Relaxed structures from a DFT study of SiClF adsorbed on Si-terminated CoSi2(111)

They can include metastable forms and reference structures, such as a clean host or a free molecule. Learned potentials proposed many of the starting structures, and made any amorphous part.

A slab (ClCo36FSi73), relaxed in rev-vdW-DF2 with the first 54 atoms held:
111
Lattice="11.3475 0 0 -5.6737 9.8272 0 0 0 27.5" pbc="T T F"
Si 0 2.184 6
Si 3.783 2.184 6
Si 7.565 2.184 6
Si -1.891 5.46 6
Si 1.891 5.46 6
Si 5.674 5.46 6
Si -3.782 8.735 6
Si 0 8.735 6
Si 3.783 8.735 6
Co 1.891 1.092 6.772
Co 5.674 1.092 6.772
Co 9.456 1.092 6.772
Co 0 4.368 6.772
Co 3.783 4.368 6.772
Co 7.565 4.368 6.772
Co -1.891 7.643 6.772
Co 1.891 7.643 6.772
Co 5.674 7.643 6.772
Si 0 0 7.544
Si 3.783 0 7.544
Si 7.565 0 7.544
Si -1.891 3.276 7.544
Si 1.891 3.276 7.544
Si 5.674 3.276 7.544
Si -3.783 6.552 7.544
Si 0 6.552 7.544
Si 3.783 6.552 7.544
Si 1.891 1.092 9.088
Si 5.674 1.092 9.088
Si 9.456 1.092 9.088
Si 0 4.368 9.088
Si 3.783 4.368 9.088
Si 7.565 4.368 9.088
Si -1.891 7.643 9.088
Si 1.891 7.643 9.088
Si 5.674 7.643 9.088
Co 0 0 9.861
Co 3.783 0 9.861
Co 7.565 0 9.861
Co -1.891 3.276 9.861
Co 1.891 3.276 9.861
Co 5.674 3.276 9.861
Co -3.783 6.552 9.861
Co 0 6.552 9.861
Co 3.783 6.552 9.861
Si 0 2.184 10.633
Si 3.783 2.184 10.633
Si 7.565 2.184 10.633
Si -1.891 5.46 10.633
Si 1.891 5.46 10.633
Si 5.674 5.46 10.633
Si -3.782 8.735 10.633
Si 0 8.735 10.633
Si 3.783 8.735 10.633
Si -1.862 3.273 12.196
Si 1.919 3.261 12.188
Si 5.702 3.26 12.185
Si -3.748 6.536 12.192
Si 0.026 6.537 12.176
Si 3.809 6.536 12.188
Si -5.635 9.805 12.194
Si -1.86 9.806 12.191
Si 1.909 9.804 12.196
Co 0.027 2.166 12.929
Co 3.809 2.168 12.933
Co 7.588 2.171 12.932
Co 1.916 5.446 12.937
Co 5.701 5.446 12.933
Co -3.744 8.714 12.948
Co 3.812 8.72 12.931
Co -1.861 5.46 12.964
Co 0.016 8.71 12.962
Si 1.914 1.08 13.709
Si 5.694 1.076 13.71
Si 9.475 1.081 13.703
Si 0.024 4.355 13.705
Si 3.807 4.354 13.697
Si 7.589 4.359 13.708
Si 1.914 7.629 13.707
Si 5.697 7.63 13.711
Si -1.87 7.632 13.766
Si 0.015 2.173 15.24
Si 3.797 2.188 15.237
Si 7.577 2.177 15.246
Si 1.934 5.435 15.235
Si 5.679 5.446 15.237
Si 3.8 8.725 15.243
Si -1.861 5.485 15.287
Si -3.77 8.729 15.257
Si -0.003 8.698 15.284
Co 1.899 1.082 16.014
Co 5.684 1.078 16.01
Co 9.47 1.083 16.006
Co 0.019 4.355 16
Co 3.802 4.357 16.009
Co 7.583 4.366 16.007
Co 1.91 7.631 16.005
Co 5.689 7.641 16.018
Co -1.925 7.667 16.198
Si 7.582 0.002 16.667
Si 11.344 0.003 16.695
Si 3.778 0.067 16.681
Si 1.904 3.265 16.683
Si 5.691 3.267 16.69
Si 9.464 3.26 16.665
Si 3.8 6.546 16.684
Si 7.512 6.522 16.684
Si 0.125 6.473 16.762
Si -1.411 7.416 18.321
F -0.772 8.549 19.274
Cl -2.266 6.13 19.696

A slab (ClCo36FSi73), relaxed in rev-vdW-DF2 with the first 54 atoms held:
111
Lattice="11.3475 0 0 -5.6737 9.8272 0 0 0 27.5" pbc="T T F"
Si 0 2.184 6
Si 3.783 2.184 6
Si 7.565 2.184 6
Si -1.891 5.46 6
Si 1.891 5.46 6
Si 5.674 5.46 6
Si -3.782 8.735 6
Si 0 8.735 6
Si 3.783 8.735 6
Co 1.891 1.092 6.772
Co 5.674 1.092 6.772
Co 9.456 1.092 6.772
Co 0 4.368 6.772
Co 3.783 4.368 6.772
Co 7.565 4.368 6.772
Co -1.891 7.643 6.772
Co 1.891 7.643 6.772
Co 5.674 7.643 6.772
Si 0 0 7.544
Si 3.783 0 7.544
Si 7.565 0 7.544
Si -1.891 3.276 7.544
Si 1.891 3.276 7.544
Si 5.674 3.276 7.544
Si -3.783 6.552 7.544
Si 0 6.552 7.544
Si 3.783 6.552 7.544
Si 1.891 1.092 9.088
Si 5.674 1.092 9.088
Si 9.456 1.092 9.088
Si 0 4.368 9.088
Si 3.783 4.368 9.088
Si 7.565 4.368 9.088
Si -1.891 7.643 9.088
Si 1.891 7.643 9.088
Si 5.674 7.643 9.088
Co 0 0 9.861
Co 3.783 0 9.861
Co 7.565 0 9.861
Co -1.891 3.276 9.861
Co 1.891 3.276 9.861
Co 5.674 3.276 9.861
Co -3.783 6.552 9.861
Co 0 6.552 9.861
Co 3.783 6.552 9.861
Si 0 2.184 10.633
Si 3.783 2.184 10.633
Si 7.565 2.184 10.633
Si -1.891 5.46 10.633
Si 1.891 5.46 10.633
Si 5.674 5.46 10.633
Si -3.782 8.735 10.633
Si 0 8.735 10.633
Si 3.783 8.735 10.633
Si -1.851 3.251 12.197
Si 1.917 3.256 12.177
Si 5.69 3.251 12.197
Si -3.754 6.546 12.193
Si 0.03 6.532 12.187
Si 3.812 6.533 12.187
Si -5.644 9.815 12.192
Si -1.864 9.813 12.191
Si 1.919 9.808 12.186
Co 7.592 2.163 12.931
Co -1.866 5.444 12.929
Co 1.919 5.443 12.938
Co 5.702 5.445 12.93
Co -3.757 8.735 12.948
Co 0.025 8.718 12.933
Co 3.809 8.718 12.933
Co 0.041 2.165 12.965
Co 3.792 2.164 12.961
Si 5.691 1.08 13.708
Si 9.482 1.08 13.71
Si 0.022 4.358 13.706
Si 3.804 4.356 13.708
Si 7.586 4.351 13.702
Si -1.87 7.632 13.71
Si 1.912 7.634 13.701
Si 5.695 7.631 13.711
Si 1.912 1.078 13.767
Si 7.585 2.16 15.246
Si -1.873 5.443 15.242
Si 5.693 5.443 15.241
Si 1.91 5.476 15.236
Si 0.03 8.709 15.237
Si 3.791 8.709 15.238
Si 0.053 2.163 15.288
Si 3.767 2.164 15.284
Si -3.764 8.714 15.257
Co 5.684 1.076 16.008
Co 9.481 1.075 16.009
Co 7.582 4.35 16.005
Co 0.018 4.357 16.002
Co 3.798 4.357 16.006
Co -1.88 7.621 16.015
Co 1.908 7.634 16.013
Co 5.697 7.623 16.017
Co 1.91 1.018 16.199
Si 5.696 3.265 16.667
Si 9.458 3.265 16.672
Si 0.009 6.544 16.687
Si 3.799 6.544 16.686
Si 7.577 6.522 16.692
Si -1.822 9.763 16.68
Si 1.903 9.821 16.696
Si 5.635 9.766 16.685
Si 1.903 3.4 16.766
Si 1.922 1.592 18.322
F 3.214 1.557 19.285
Cl 0.371 1.513 19.686
